Relaxed structures from a DFT study of an O vacancy near the interface of amorphous HfO2 on amorphous InGaZn4O7

They can include metastable forms and reference structures, such as a clean host or a free molecule. Learned potentials proposed many of the starting structures, and made any amorphous part.

A reaction's end (Ga11H2Hf40In11O156Zn44, charge +2), relaxed in r2SCAN:
264
Lattice="11 0 0 0 11 0 0 0 26.5684" pbc="T T T"
O 4.408 8.599 0.118
O 10.969 7.118 0.549
O 2.97 6.451 0.636
In 1.479 2.521 0.844
O 6.775 8.963 0.911
O 9.713 9.493 0.878
Zn 0.145 10.79 1.034
Zn 7.316 7.091 1.079
O 6.151 5.538 1.308
Zn 2.858 8.355 1.405
O 1.867 9.96 1.404
Zn 5.855 1.78 1.464
O 1.298 4.478 1.487
O 5.155 10.957 1.538
In 7.982 10.505 1.592
O 10.83 1.567 2.015
Zn 4.392 5.962 1.982
Zn 3.306 0.037 2.16
Zn 10.155 7.924 2.166
O 7.75 1.423 2.327
O 2.595 1.837 2.486
Zn 5.53 9.114 2.481
O 5.309 3.25 2.572
O 8.855 4.079 2.613
Zn 6.879 4.308 2.654
O 8.406 7.24 2.738
Ga 9.265 2.321 2.776
O 4.221 7.784 2.856
Zn 1.427 5.143 3.253
O 3.398 5.413 3.644
O 7.012 9.937 3.593
Zn 0.942 1.792 3.691
O 0.071 6.483 3.656
In 3.685 3.186 3.777
O 10.2 9.152 3.917
In 8.997 5.662 4.021
O 3.917 10.567 4.041
Zn 5.732 0.157 4.422
Zn 8.174 8.649 4.41
O 9.896 1.828 4.534
O 1.671 3.464 4.505
O 2.131 8.342 4.544
O 7.053 4.811 4.586
Ga 3.58 7.08 4.56
Ga 0.351 7.939 4.766
Zn 10.065 10.887 4.815
O 5.01 2.009 5.029
O 1.179 0.282 5.088
Ga 2.644 10.022 5.176
Zn 6.354 3.294 5.445
O 8.148 7.137 5.59
O 9.973 4.888 5.763
O 4.947 7.389 5.753
Zn 0.982 4.679 5.956
Zn 6.406 6.104 5.966
Zn 9.493 3.017 6.108
O 8.885 10.259 6.23
O 2.276 6.087 6.335
O 5.938 10.783 6.456
Ga 1.099 1.441 6.568
O 0.021 7.917 6.574
Zn 4.616 1.279 6.762
O 7.715 2.337 6.759
O 5.292 4.513 6.826
Zn 5.191 8.944 6.882
O 3.102 9.46 6.918
Ga 7.658 0.403 6.962
O 0.378 3.053 7.042
In 9.379 6.478 7.131
O 2.763 1.167 7.312
Zn 3.64 5.281 7.433
Zn 10.291 9.504 7.546
O 10.929 0.446 7.641
Zn 1.892 7.668 7.614
O 7.594 5.488 7.975
In 6.523 3.646 8.366
Ga 2.487 10.55 8.415
O 5.142 2.051 8.496
O 10.708 5.706 8.588
O 6.102 8.373 8.567
O 7.667 0.173 8.798
Zn 0.611 4.045 8.83
O 9.257 8.116 8.826
O 1.148 9.254 8.832
O 2.587 4.213 8.9
O 3.365 7.067 8.966
Zn 3.24 2.389 9.157
Ga 0.102 1.186 9.298
O 4.069 10.457 9.438
Zn 5.738 0.504 9.469
In 6.679 6.466 9.558
Zn 4.454 8.534 9.739
O 1.895 0.907 9.752
Ga 10.039 6.726 9.936
In 7.654 9.298 9.879
O 10.67 2.819 10.044
O 5.317 4.896 9.97
O 7.281 3.029 10.365
In 3.268 5.58 10.437
O 10.107 0.198 10.501
Zn 8.146 1.258 10.537
In 0.141 9.329 10.728
O 8.569 5.989 10.823
O 0.418 7.219 11.04
O 3.89 2.237 11.09
O 6.546 7.85 11.097
O 6.689 10.963 11.127
Zn 5.498 3.398 11.339
Zn 8.373 4.183 11.45
O 9.099 8.908 11.446
In 3.381 0.132 11.459
O 4.244 9.129 11.691
Zn 10.646 1.815 11.8
H 10.67 4.234 11.762
O 2.042 4.786 12.019
O 1.649 10.008 12.016
Zn 2.464 2.899 12.224
O 3.974 6.589 12.219
Zn 2.606 8.272 12.304
Zn 8.36 7.326 12.423
O 8.87 1.505 12.452
H 10.384 4.268 12.469
Ga 5.318 7.854 12.597
Zn 8.877 10.471 12.567
Zn 0.596 6.036 12.663
Zn 6.235 0.16 13.024
O 1.071 1.748 13.001
O 5.184 4.033 13.16
O 4.318 0.552 13.364
O 8.307 4.186 13.389
Zn 3.513 5.146 13.557
O 6.727 7.065 13.552
O 1.595 7.432 13.648
O 9.822 6.607 13.68
Zn 1.057 10.857 13.823
Zn 6.574 5.075 13.913
O 7.459 9.951 13.937
O 10.291 9.963 13.873
O 6.63 1.869 14.011
Ga 8.37 2.421 14.078
O 2.986 3.075 14.19
Zn 10.818 8.164 14.356
O 4.66 8.359 14.525
Hf 4.843 2.345 14.72
O 10.867 4.14 14.66
Zn 4.162 10.295 14.909
Hf 1.173 2.705 14.994
O 2.254 9.786 14.987
O 9.469 1.467 15.233
Hf 9.352 5.273 15.26
O 3.131 5.764 15.387
Hf 2.613 7.722 15.438
Hf 8.855 10.308 15.425
O 7.304 5.81 15.626
Hf 6.534 7.751 15.596
O 1.055 0.9 15.694
O 8.273 3.642 16.028
O 5.106 3.829 16.034
O 8.47 8.324 15.988
O 4.775 0.801 16.1
O 0.72 7.671 16.098
O 7.624 0.426 16.566
O 10.429 9.836 16.594
O 1.943 3.353 16.758
O 5.884 9.166 16.941
O 5.383 6.634 16.955
Hf 1.426 10.337 16.973
Hf 3.424 4.721 17.149
O 9.79 5.98 17.064
Hf 8.851 2.051 17.215
O 2.985 8.83 17.164
Hf 6.676 4.66 17.361
Hf 10.269 7.928 17.528
Hf 5.913 0.126 17.689
O 10.282 3.479 18.049
O 2.08 0.756 18.162
O 10.273 0.945 18.248
Hf 4.524 7.979 18.208
O 7.329 2.887 18.267
O 3.023 6.326 18.317
Hf 0.979 2.341 18.511
O 4.948 4.327 18.482
O 7.706 5.797 18.685
O 0.556 9.267 18.662
O 8.842 8.667 18.87
O 7.544 0.329 19.02
O 4.795 9.931 18.976
O 0.212 6.687 19.144
O 5.176 1.548 19.216
O 2.354 3.88 19.167
Hf 9.592 5.114 19.162
Hf 9.379 10.62 19.594
O 5.681 7.451 19.825
Hf 4.238 3.296 20.085
Hf 1.825 5.7 20.099
Hf 7.249 2.031 20.333
Hf 7.713 7.738 20.292
O 8.679 3.658 20.372
O 0.666 2.058 20.494
Hf 1.19 8.912 20.493
Hf 4.428 0.044 20.574
O 2.761 7.588 20.646
O 2.466 10.421 20.633
O 10.963 4.693 20.745
O 9.029 1.165 20.828
O 8.99 6.414 20.914
O 10.907 10.415 21.05
O 5.94 3.473 21.096
O 3.401 1.754 21.179
O 3.567 4.995 21.198
O 8.399 9.534 21.256
O 6.219 0.561 21.448
Hf 10.042 2.785 21.578
Hf 4.733 7.402 21.682
Hf 1.631 0.85 21.875
O 4.755 9.477 21.874
O 10.992 7.978 22.029
O 6.751 8.013 22.155
O 1.421 5.92 22.309
Hf 10.209 5.926 22.483
O 5.776 5.908 22.629
O 7.875 2.562 22.653
Hf 6.624 10.059 22.734
O 1.72 3.164 22.897
Hf 9.953 9.889 22.87
O 10.859 1.179 22.954
Hf 6.559 4.089 22.984
O 1.584 9.71 22.993
Hf 2.925 4.619 23.133
O 10.319 3.971 23.22
O 8.291 5.5 23.436
O 3.606 7.328 23.363
Hf 1.568 7.685 23.465
O 8.327 10.906 23.543
O 4.63 3.486 23.623
O 2.428 0.959 23.791
O 8.882 8.274 23.764
Hf 7.134 7.096 24.091
O 5.749 0.596 24.222
Hf 0.524 2.476 24.516
O 10.972 6.73 24.47
O 6.091 8.906 24.501
Hf 7.768 1.506 24.663
O 2.454 5.685 24.818
O 10.784 9.714 24.778
Hf 4.089 1.881 24.862
Zn 9.144 4.157 24.913
O 7.198 3.579 24.971
Hf 1.861 10.424 25.022
O 9.552 2.102 25.122
O 5.628 6.11 25.237
O 2.157 8.405 25.282
Hf 3.934 7.142 25.46
O 2.406 2.936 25.558
Hf 9.867 8.111 25.649
O 3.686 0.031 25.782
O 10.989 4.115 25.751
O 8.203 7.017 25.902
O 0.837 0.902 26.049
Hf 5.572 10.178 26.069
O 7.303 0.373 26.31
Zn 5.917 4.394 26.262
O 5.134 2.592 26.385
Hf 1.11 5.647 26.408

A reaction's end (Ga11H2Hf40In11O156Zn44, charge +2), relaxed in HSE06:
264
Lattice="11 0 0 0 11 0 0 0 26.5684" pbc="T T T"
O 4.429 8.612 0.056
O 10.981 7.127 0.544
O 2.978 6.472 0.598
In 1.524 2.524 0.842
O 6.806 8.982 0.871
O 9.736 9.509 0.886
Zn 0.174 10.81 1.035
Zn 7.338 7.1 1.066
O 6.167 5.545 1.304
Zn 2.865 8.391 1.301
Zn 5.875 1.788 1.437
O 1.341 4.488 1.443
O 1.873 9.975 1.464
In 8.004 10.524 1.545
O 5.154 10.97 1.512
Zn 4.399 5.987 1.926
O 10.874 1.599 2.003
Zn 3.321 0.048 2.198
Zn 10.188 7.937 2.177
O 7.796 1.429 2.278
Zn 5.577 9.176 2.432
O 2.618 1.855 2.491
O 5.333 3.243 2.576
O 8.865 4.085 2.632
Ga 9.296 2.331 2.746
Zn 6.885 4.325 2.668
O 8.437 7.238 2.732
O 4.266 7.843 2.758
Zn 1.474 5.187 3.194
O 3.436 5.484 3.636
O 7.045 9.957 3.574
Zn 0.964 1.817 3.711
O 0.096 6.477 3.684
In 3.712 3.211 3.761
O 10.246 9.141 3.946
In 9.003 5.666 4.027
O 3.934 10.541 4.069
Zn 5.743 0.147 4.448
O 1.707 3.525 4.434
Ga 3.708 7.192 4.424
Zn 8.196 8.632 4.363
O 9.926 1.821 4.498
O 7.056 4.817 4.595
O 2.174 8.31 4.613
Ga 0.379 7.917 4.805
Zn 10.087 10.885 4.821
O 4.992 2.04 5.045
O 1.223 0.297 5.129
Ga 2.664 10.013 5.215
Zn 6.358 3.308 5.486
O 8.176 7.14 5.581
O 4.972 7.406 5.719
O 9.954 4.881 5.761
Zn 0.953 4.659 5.873
Zn 6.427 6.109 5.99
Zn 9.506 2.996 6.069
O 8.917 10.319 6.258
O 5.955 10.807 6.451
O 2.127 5.973 6.633
O 0.005 7.897 6.601
Ga 1.132 1.381 6.655
Zn 4.632 1.301 6.783
O 7.738 2.349 6.776
O 5.316 4.51 6.863
Zn 5.218 8.945 6.902
O 3.139 9.463 6.949
Ga 7.66 0.42 6.992
O 0.402 3.013 6.977
In 9.373 6.466 7.137
O 2.796 1.145 7.407
Zn 3.663 5.237 7.46
Zn 10.265 9.48 7.55
O 0.016 0.367 7.725
Zn 1.931 7.642 7.721
O 7.566 5.52 7.976
In 6.553 3.666 8.416
O 5.199 2.061 8.514
O 6.185 8.379 8.519
Ga 2.545 10.497 8.475
Zn 0.786 4.156 8.613
O 10.492 5.532 8.667
O 7.645 0.172 8.813
O 9.288 8.108 8.858
O 1.221 9.204 8.91
O 2.662 4.168 8.976
O 3.448 7.061 9.068
Zn 3.307 2.347 9.218
Ga 0.154 0.966 9.442
Zn 5.746 0.504 9.502
H 9.855 3.038 9.534
O 4.107 10.426 9.508
In 6.645 6.481 9.566
O 1.935 0.876 9.849
O 10.736 2.762 9.813
Zn 4.563 8.518 9.851
In 7.665 9.304 9.891
O 5.354 4.867 10.008
Ga 9.944 6.666 9.974
O 7.435 3.092 10.39
O 9.991 0.047 10.454
In 3.32 5.557 10.495
Zn 8.155 1.253 10.606
In 0.085 9.225 10.741
O 8.415 6.084 10.861
O 6.307 7.929 11.017
O 3.974 2.18 11.123
O 0.334 7.135 11.06
O 6.714 10.978 11.15
Zn 5.584 3.385 11.376
In 3.343 0.092 11.508
O 9.029 8.874 11.487
Zn 8.543 4.279 11.571
H 10.287 4.24 11.789
O 4.151 9.146 11.827
O 2.059 4.729 12.027
O 1.568 9.976 12.012
Zn 10.571 2.606 12.064
Zn 2.551 2.855 12.25
O 3.947 6.575 12.268
Zn 2.521 8.248 12.344
O 8.976 1.562 12.461
Zn 8.36 7.353 12.519
Zn 8.973 10.525 12.547
Ga 5.259 7.856 12.643
Zn 0.512 5.874 12.668
Zn 6.212 0.133 13.028
O 1.031 1.814 12.953
O 5.161 4.023 13.181
O 4.297 0.55 13.395
O 8.236 4.186 13.505
O 6.7 7.088 13.55
Zn 3.476 5.128 13.583
O 9.782 6.577 13.719
O 1.547 7.322 13.657
Zn 0.994 10.881 13.774
Zn 6.525 5.088 13.949
O 10.275 9.929 13.906
O 7.496 9.993 13.914
O 6.609 1.855 13.983
Ga 8.337 2.392 14.079
O 2.989 3.045 14.225
Zn 10.815 8.124 14.351
O 10.856 4.119 14.62
O 4.643 8.34 14.573
Hf 4.843 2.333 14.738
O 2.217 9.748 14.94
Zn 4.112 10.288 14.921
Hf 1.167 2.693 14.994
O 9.424 1.485 15.267
Hf 9.323 5.224 15.268
O 3.11 5.748 15.418
Hf 2.593 7.705 15.423
Hf 8.831 10.312 15.433
O 1.038 0.869 15.63
O 7.286 5.824 15.646
Hf 6.516 7.748 15.621
O 8.438 8.344 16
O 4.758 0.79 16.114
O 8.232 3.66 16.116
O 5.098 3.82 16.059
O 0.71 7.717 16.118
O 7.585 0.432 16.57
O 10.39 9.85 16.631
O 1.912 3.336 16.76
Hf 1.394 10.302 16.931
O 5.378 6.629 16.983
O 5.873 9.157 16.969
O 9.775 5.983 17.057
O 2.984 8.823 17.134
Hf 3.404 4.7 17.166
Hf 8.801 2.046 17.254
Hf 6.661 4.68 17.383
Hf 10.252 7.925 17.532
Hf 5.89 0.121 17.698
O 2.023 0.735 18.114
O 10.27 3.475 18.057
Hf 4.502 7.982 18.207
O 10.241 0.96 18.27
O 7.306 2.913 18.318
O 3.005 6.317 18.324
Hf 0.954 2.328 18.505
O 4.931 4.332 18.495
O 7.705 5.834 18.713
O 0.572 9.236 18.653
O 8.839 8.674 18.883
O 7.539 0.362 19.015
O 4.771 9.93 18.985
O 2.35 3.873 19.149
O 0.194 6.662 19.136
O 5.154 1.542 19.221
Hf 9.591 5.112 19.161
Hf 9.355 10.627 19.602
O 5.665 7.454 19.823
Hf 4.226 3.292 20.084
Hf 1.821 5.702 20.082
Hf 7.705 7.707 20.265
Hf 7.243 2.046 20.351
O 8.679 3.666 20.391
O 0.662 2.058 20.493
Hf 1.191 8.929 20.489
Hf 4.425 0.049 20.581
O 2.75 7.587 20.644
O 2.463 10.434 20.64
O 10.963 4.689 20.741
O 9.02 1.172 20.84
O 9 6.414 20.91
O 10.893 10.413 21.039
O 5.924 3.481 21.098
O 3.396 1.755 21.179
O 3.534 4.972 21.196
O 8.381 9.539 21.256
O 6.215 0.561 21.445
Hf 10.046 2.784 21.572
Hf 4.734 7.419 21.677
Hf 1.627 0.864 21.875
O 4.773 9.478 21.87
O 10.995 7.98 22.024
O 6.76 7.996 22.133
O 1.411 5.922 22.307
Hf 10.212 5.921 22.465
O 5.753 5.919 22.632
O 7.844 2.564 22.651
Hf 6.659 10.041 22.694
O 1.691 3.147 22.892
Hf 9.96 9.891 22.867
O 10.86 1.175 22.959
Hf 6.54 4.104 22.977
O 1.562 9.718 22.981
Hf 2.896 4.602 23.119
O 10.303 3.974 23.21
O 3.597 7.362 23.35
O 8.281 5.509 23.42
Hf 1.559 7.688 23.456
O 8.332 10.909 23.536
O 4.61 3.499 23.617
O 2.456 0.954 23.769
O 8.887 8.288 23.765
Hf 7.147 7.107 24.085
O 5.748 0.622 24.227
Hf 0.5 2.485 24.524
O 10.974 6.74 24.468
O 6.118 8.926 24.466
Hf 7.76 1.517 24.63
O 2.454 5.701 24.791
O 10.79 9.717 24.773
Hf 4.09 1.886 24.854
Zn 9.13 4.17 24.9
O 7.186 3.587 24.954
Hf 1.863 10.438 24.989
O 9.538 2.12 25.121
O 5.639 6.129 25.23
O 2.155 8.421 25.27
Hf 3.941 7.15 25.419
O 2.392 2.943 25.541
Hf 9.878 8.119 25.646
O 10.978 4.137 25.735
O 3.684 0.038 25.765
O 8.222 7.015 25.889
O 0.851 0.909 26.036
Hf 5.582 10.198 26.032
O 7.301 0.395 26.29
Zn 5.92 4.406 26.251
O 5.113 2.615 26.381
Hf 1.109 5.655 26.375

A reaction's end (Ga11H2Hf40In11O156Zn44, charge +2), relaxed in HSE06:
264
Lattice="11 0 0 0 11 0 0 0 26.5684" pbc="T T T"
O 4.42 8.606 0.067
O 10.977 7.123 0.544
O 2.974 6.461 0.599
In 1.503 2.527 0.838
O 6.79 8.97 0.883
O 9.722 9.502 0.886
Zn 0.157 10.805 1.028
Zn 7.329 7.09 1.068
O 6.152 5.538 1.299
Zn 2.859 8.378 1.323
Zn 5.865 1.78 1.445
O 1.871 9.975 1.417
O 1.327 4.484 1.459
O 5.151 10.961 1.517
In 7.988 10.509 1.56
Zn 4.386 5.971 1.94
O 10.856 1.589 2.004
Zn 3.309 0.047 2.178
Zn 10.167 7.922 2.174
O 7.78 1.414 2.295
Zn 5.553 9.147 2.444
O 2.603 1.853 2.481
O 5.319 3.237 2.575
O 8.855 4.072 2.625
Zn 6.876 4.316 2.654
O 8.42 7.221 2.735
Ga 9.28 2.318 2.759
O 4.235 7.818 2.78
Zn 1.446 5.148 3.231
O 3.416 5.449 3.634
O 7.025 9.935 3.578
Zn 0.952 1.807 3.698
O 0.076 6.463 3.676
In 3.696 3.195 3.763
O 10.223 9.129 3.935
In 8.998 5.648 4.025
O 3.915 10.544 4.052
Zn 5.727 0.133 4.439
Zn 8.184 8.624 4.382
O 9.909 1.814 4.512
O 1.694 3.489 4.483
Ga 3.65 7.149 4.455
O 7.049 4.8 4.583
O 2.148 8.317 4.58
Ga 0.363 7.907 4.789
Zn 10.072 10.873 4.817
O 4.986 2.02 5.032
O 1.195 0.283 5.1
Ga 2.645 10.01 5.195
Zn 6.355 3.284 5.458
O 8.154 7.117 5.584
O 4.961 7.405 5.698
O 9.948 4.864 5.764
Zn 6.396 6.1 5.942
Zn 0.949 4.646 5.957
Zn 9.494 2.984 6.099
O 8.89 10.275 6.236
O 2.197 6.016 6.487
O 5.94 10.79 6.453
Ga 1.105 1.4 6.602
O 10.999 7.887 6.584
Zn 4.611 1.279 6.767
O 7.711 2.325 6.763
O 5.301 4.501 6.838
Zn 5.179 8.934 6.888
O 3.119 9.465 6.93
Ga 7.653 0.396 6.972
O 0.372 3.012 7.037
In 9.367 6.449 7.129
O 2.765 1.144 7.345
Zn 3.603 5.147 7.412
Zn 10.278 9.475 7.543
O 10.941 0.409 7.663
Zn 1.892 7.611 7.693
O 7.588 5.469 7.996
In 6.524 3.637 8.378
Ga 2.506 10.51 8.445
O 5.149 2.048 8.504
O 6.126 8.364 8.528
O 10.634 5.66 8.62
O 7.659 0.155 8.804
Zn 0.599 4.027 8.829
O 9.237 8.105 8.83
O 1.15 9.229 8.848
O 2.582 4.181 8.942
O 3.358 7.116 9.082
Zn 3.241 2.356 9.181
Ga 0.115 1.141 9.317
Zn 5.734 0.494 9.477
In 6.647 6.46 9.536
O 4.077 10.439 9.482
O 1.902 0.869 9.772
Zn 4.523 8.53 9.822
Ga 9.982 6.715 9.939
In 7.638 9.281 9.87
O 10.686 2.776 10.045
O 5.311 4.886 9.975
O 7.277 3.023 10.368
In 3.279 5.576 10.45
O 10.111 0.162 10.515
Zn 8.143 1.247 10.539
In 0.129 9.303 10.728
O 8.508 6.008 10.842
O 0.352 7.21 11.047
O 6.405 7.87 11.023
O 3.885 2.212 11.111
O 6.701 10.953 11.132
Zn 5.484 3.387 11.343
Zn 8.354 4.191 11.447
O 9.055 8.888 11.441
In 3.362 0.122 11.486
Zn 10.648 1.792 11.804
H 10.66 4.212 11.752
O 4.234 9.168 11.787
O 2.047 4.787 12.018
O 1.624 9.996 12.014
Zn 2.465 2.903 12.237
O 3.958 6.598 12.24
Zn 2.6 8.281 12.327
O 8.872 1.487 12.449
H 10.37 4.252 12.457
Zn 8.392 7.314 12.457
Ga 5.302 7.851 12.614
Zn 8.857 10.444 12.576
Zn 0.603 6.04 12.661
Zn 6.224 0.167 13.021
O 1.073 1.743 13.007
O 5.181 4.041 13.165
O 4.311 0.568 13.382
O 8.306 4.175 13.39
O 6.736 7.086 13.531
Zn 3.507 5.147 13.571
O 9.83 6.596 13.701
O 1.589 7.427 13.664
Zn 1.039 10.847 13.829
Zn 6.579 5.079 13.911
O 10.274 9.952 13.889
O 6.622 1.88 14.003
O 7.449 9.973 13.965
Ga 8.364 2.406 14.054
O 2.982 3.077 14.201
Zn 10.817 8.157 14.383
O 4.662 8.35 14.554
Hf 4.84 2.349 14.722
O 10.859 4.122 14.664
Zn 4.159 10.301 14.917
Hf 1.168 2.695 14.995
O 2.256 9.787 14.987
O 9.444 1.483 15.238
Hf 9.35 5.258 15.269
O 3.119 5.768 15.405
Hf 2.624 7.727 15.441
Hf 8.853 10.319 15.444
O 7.303 5.824 15.613
Hf 6.543 7.765 15.596
O 1.037 0.892 15.694
O 5.096 3.837 16.04
O 8.474 8.337 15.987
O 4.783 0.81 16.106
O 8.252 3.665 16.053
O 0.733 7.714 16.119
O 7.626 0.437 16.589
O 10.417 9.849 16.626
O 1.934 3.342 16.757
O 5.405 6.644 16.96
O 5.897 9.17 16.953
Hf 1.421 10.324 16.969
O 9.796 5.993 17.054
Hf 8.838 2.072 17.219
Hf 3.413 4.714 17.156
O 3.006 8.833 17.155
Hf 6.669 4.676 17.357
Hf 10.278 7.931 17.542
Hf 5.912 0.134 17.696
O 10.282 3.488 18.038
O 2.055 0.749 18.156
Hf 4.538 7.989 18.201
O 10.25 0.967 18.264
O 7.32 2.897 18.274
O 3.03 6.329 18.323
Hf 0.968 2.34 18.504
O 4.944 4.334 18.479
O 7.714 5.809 18.681
O 0.587 9.247 18.665
O 8.855 8.677 18.882
O 7.529 0.335 19.037
O 4.791 9.94 18.978
O 2.355 3.886 19.149
O 0.206 6.67 19.135
O 5.172 1.553 19.218
Hf 9.591 5.115 19.159
Hf 9.364 10.635 19.601
O 5.685 7.464 19.826
Hf 4.236 3.304 20.078
Hf 1.827 5.71 20.086
Hf 7.245 2.042 20.336
Hf 7.718 7.737 20.285
O 8.682 3.659 20.367
O 0.659 2.071 20.49
Hf 1.201 8.937 20.507
Hf 4.432 0.057 20.575
O 10.959 4.698 20.742
O 2.753 7.59 20.656
O 2.473 10.441 20.654
O 9.021 1.174 20.836
O 8.994 6.415 20.904
O 10.898 10.421 21.043
O 5.935 3.485 21.09
O 3.402 1.766 21.168
O 3.545 4.978 21.196
O 8.392 9.542 21.259
O 6.213 0.574 21.452
Hf 10.037 2.788 21.574
Hf 4.74 7.423 21.679
Hf 1.631 0.88 21.873
O 4.775 9.485 21.866
O 10.996 7.976 22.023
O 6.761 8.012 22.145
O 1.416 5.918 22.304
Hf 10.213 5.925 22.465
O 7.862 2.574 22.646
O 5.767 5.923 22.624
Hf 6.648 10.058 22.712
O 1.704 3.144 22.89
Hf 9.965 9.894 22.873
O 10.862 1.182 22.956
Hf 6.549 4.104 22.973
O 1.555 9.71 22.985
Hf 2.904 4.603 23.119
O 10.313 3.978 23.211
O 8.288 5.512 23.419
O 3.604 7.353 23.352
Hf 1.564 7.681 23.458
O 8.335 10.915 23.537
O 4.618 3.498 23.614
O 2.454 0.948 23.771
O 8.89 8.291 23.768
Hf 7.147 7.109 24.086
O 5.755 0.614 24.222
Hf 0.507 2.484 24.521
O 10.974 6.739 24.466
O 6.114 8.924 24.475
Hf 7.763 1.516 24.643
O 2.451 5.698 24.791
O 10.789 9.722 24.783
Hf 4.09 1.885 24.852
Zn 9.136 4.169 24.898
O 7.191 3.587 24.952
Hf 1.864 10.433 24.999
O 9.542 2.12 25.12
O 5.638 6.126 25.224
O 2.158 8.415 25.268
Hf 3.94 7.145 25.426
O 2.399 2.94 25.543
Hf 9.876 8.118 25.648
O 10.986 4.129 25.739
O 3.688 0.038 25.763
O 8.219 7.016 25.891
O 0.847 0.913 26.035
Hf 5.579 10.191 26.045
Zn 5.918 4.402 26.245
O 7.303 0.385 26.295
O 5.126 2.604 26.375
Hf 1.111 5.652 26.387
